Relaxed structures: Ca2NbN3

One point defect at a time was put into Ca2NbN3: Ca vacancy; H interstitial. The perfect cell has 36 atoms. Its lattice was held, and the atoms relaxed.

Ca2NbN3 (Cmc21), relaxed in r2SCAN:
{"group": "Cmc2_1", "cell": {"a": 11.351, "b": 6.727, "c": 5.075}, "sites": [["Ca", "8b", 0.1645, 0.3362, 0.5401], ["N", "4a", 0, 0.1273, 0.6214], ["N", "8b", 0.1426, 0.309, 0.0608], ["Nb", "4a", 0, 0.1598, 0.0064]]}

Ca2NbN3 (Cmc21), relaxed in PBEsol:
{"group": "Cmc2_1", "cell": {"a": 11.308, "b": 6.721, "c": 4.968}, "sites": [["Ca", "8b", 0.1647, 0.1631, 0.0424], ["N", "4a", 0, 0.3702, 0.1156], ["N", "8b", 0.1431, 0.1907, 0.5599], ["Nb", "4a", 0, 0.3408, 0.5095]]}

A neutral Ca vacancy in Ca2NbN3 (Cmc21), 36-atom cell, spin-polarized, relaxed in r2SCAN:
35
Lattice="-5.6754 3.3635 -5.0748 5.6754 3.3635 -5.0748 0 -6.7271 -5.0748" pbc="T T T"
Ca 1.877 -1.016 -13.043
Ca -1.942 -1.116 -12.854
Nb -0.002 2.279 -12.645
N -0.08 2.471 -10.675
N 1.683 -1.327 -10.478
N -1.438 -1.142 -10.489
Ca 1.871 1.1 -10.352
Ca 3.912 -2.274 -10.336
Ca -1.972 1.146 -10.322
Nb 0.088 -2.329 -10.243
Nb -0.043 4.4 -10.146
N 0.009 -2.525 -8.308
N -0.041 4.236 -8.181
N 4.054 -2.098 -7.901
Ca -1.908 -1.134 -7.89
N -1.657 1.275 -7.913
N 1.606 1.269 -7.945
Ca 1.859 -1.111 -7.827
Ca 3.793 2.266 -7.817
Nb 0.028 -4.431 -7.651
N -4.062 -2.061 -7.667
Ca -3.838 2.348 -7.662
Nb -0.025 2.272 -7.701
N -0.002 2.489 -5.75
N -0.013 -4.151 -5.725
N -1.61 -1.295 -5.361
N 1.59 -1.245 -5.416
N 4.044 2.089 -5.408
Ca -1.835 1.077 -5.302
Ca 1.866 1.107 -5.349
N -4.048 1.886 -5.341
Nb 0.014 -2.28 -5.055
N 0.023 -2.507 -3.099
N 1.6 1.305 -3.017
N -1.593 1.291 -2.843

A neutral Ca vacancy in Ca2NbN3 (Cmc21), 36-atom cell, spin-polarized, relaxed in PBEsol:
35
Lattice="-5.6538 3.3604 -4.9679 5.6538 3.3604 -4.9679 0 -6.7209 -4.9679" pbc="T T T"
Ca 1.876 -1.012 -12.762
Ca -1.939 -1.128 -12.553
Nb -0.011 2.288 -12.403
N -0.072 2.457 -10.431
N 1.705 -1.308 -10.254
N -1.427 -1.161 -10.244
Nb 0.077 -2.302 -10.059
Ca 3.877 -2.273 -10.131
Ca -1.949 1.114 -10.126
Ca 1.861 1.088 -10.142
Nb -0.044 4.396 -9.949
N 0.021 -2.512 -8.104
N -0.03 4.251 -7.981
Ca -1.9 -1.147 -7.775
N 1.608 1.266 -7.769
N 4.03 -2.096 -7.72
Ca 1.848 -1.108 -7.677
N -1.657 1.267 -7.746
Ca 3.772 2.278 -7.664
Nb -0.026 2.274 -7.554
Nb 0.033 -4.421 -7.491
N -4.053 -2.055 -7.526
Ca -3.821 2.357 -7.526
N -0.007 -4.17 -5.558
N -0.008 2.469 -5.617
N -1.615 -1.293 -5.25
N 1.594 -1.244 -5.283
N 4.022 2.089 -5.283
Ca -1.824 1.071 -5.207
Ca 1.852 1.109 -5.242
N -4.027 1.885 -5.229
Nb 0.009 -2.281 -4.964
N 0.008 -2.478 -3.002
N 1.6 1.302 -2.946
N -1.594 1.293 -2.776

A neutral H interstitial in Ca2NbN3 (Cmc21), 36-atom cell, spin-polarized, relaxed in r2SCAN:
37
Lattice="-5.6754 3.3635 -5.0748 5.6754 3.3635 -5.0748 0 -6.7271 -5.0748" pbc="T T T"
Ca 1.801 -1.168 -12.875
Ca -1.84 -1.097 -12.855
Nb -0.018 2.259 -12.612
N -0.002 2.377 -10.599
N -1.666 -1.327 -10.408
N 1.543 -1.296 -10.422
Ca -3.812 -2.285 -10.256
Ca -1.901 1.034 -10.269
Ca 1.84 1.03 -10.281
Nb 0.065 4.355 -10.31
Ca 3.693 -2.079 -10.209
Nb -0.049 -2.319 -10.119
N -0.059 4.171 -8.307
N -0.039 -2.544 -8.172
N -4.079 -2.122 -7.838
N 3.992 -2.05 -7.811
N -1.637 1.214 -7.844
N 1.591 1.234 -7.842
Ca 3.697 2.283 -7.812
Ca -1.89 -1.161 -7.691
Ca 1.777 -1.133 -7.654
Ca -3.762 2.302 -7.733
Nb -0.033 2.263 -7.665
Nb -0.012 -4.436 -7.512
H 4.673 2.832 -5.817
N -0.019 2.517 -5.704
N 0 -4.223 -5.556
N -3.986 1.988 -5.304
N 4.005 2.206 -5.335
N -1.623 -1.351 -5.219
N 1.58 -1.288 -5.205
Ca -1.807 1.073 -5.214
Ca 1.823 1.145 -5.218
Nb -0.005 -2.319 -4.842
N -0.024 -2.421 -2.821
N 1.621 1.317 -2.771
N -1.633 1.288 -2.728

A neutral H interstitial in Ca2NbN3 (Cmc21), 36-atom cell, spin-polarized, relaxed in PBEsol:
37
Lattice="-5.6538 3.3604 -4.9679 5.6538 3.3604 -4.9679 0 -6.7209 -4.9679" pbc="T T T"
Ca 1.788 -1.17 -12.614
Ca -1.831 -1.095 -12.593
Nb -0.02 2.255 -12.369
N 0 2.367 -10.345
N -1.668 -1.327 -10.179
N 1.536 -1.294 -10.194
Ca -1.898 1.027 -10.07
Ca 1.836 1.022 -10.083
Nb 0.059 4.349 -10.129
Ca -3.791 -2.295 -10.046
Ca 3.666 -2.085 -10.003
Nb -0.053 -2.328 -9.918
N -0.064 4.187 -8.121
N -0.041 -2.534 -7.973
N -4.06 -2.129 -7.664
N -1.636 1.208 -7.681
N 1.594 1.23 -7.678
Ca 3.678 2.291 -7.652
N 3.967 -2.053 -7.636
Ca -3.74 2.31 -7.581
Ca -1.884 -1.157 -7.541
Ca 1.765 -1.126 -7.505
Nb -0.032 2.262 -7.546
Nb -0.012 -4.428 -7.344
H 4.69 2.852 -5.696
N -0.018 2.5 -5.581
N -0.002 -4.247 -5.384
N -3.969 1.984 -5.197
N 4.001 2.215 -5.225
N -1.62 -1.349 -5.107
N 1.575 -1.284 -5.088
Ca -1.795 1.071 -5.118
Ca 1.816 1.149 -5.123
Nb -0.006 -2.32 -4.735
N -0.023 -2.401 -2.705
N -1.632 1.288 -2.657
N 1.618 1.318 -2.702
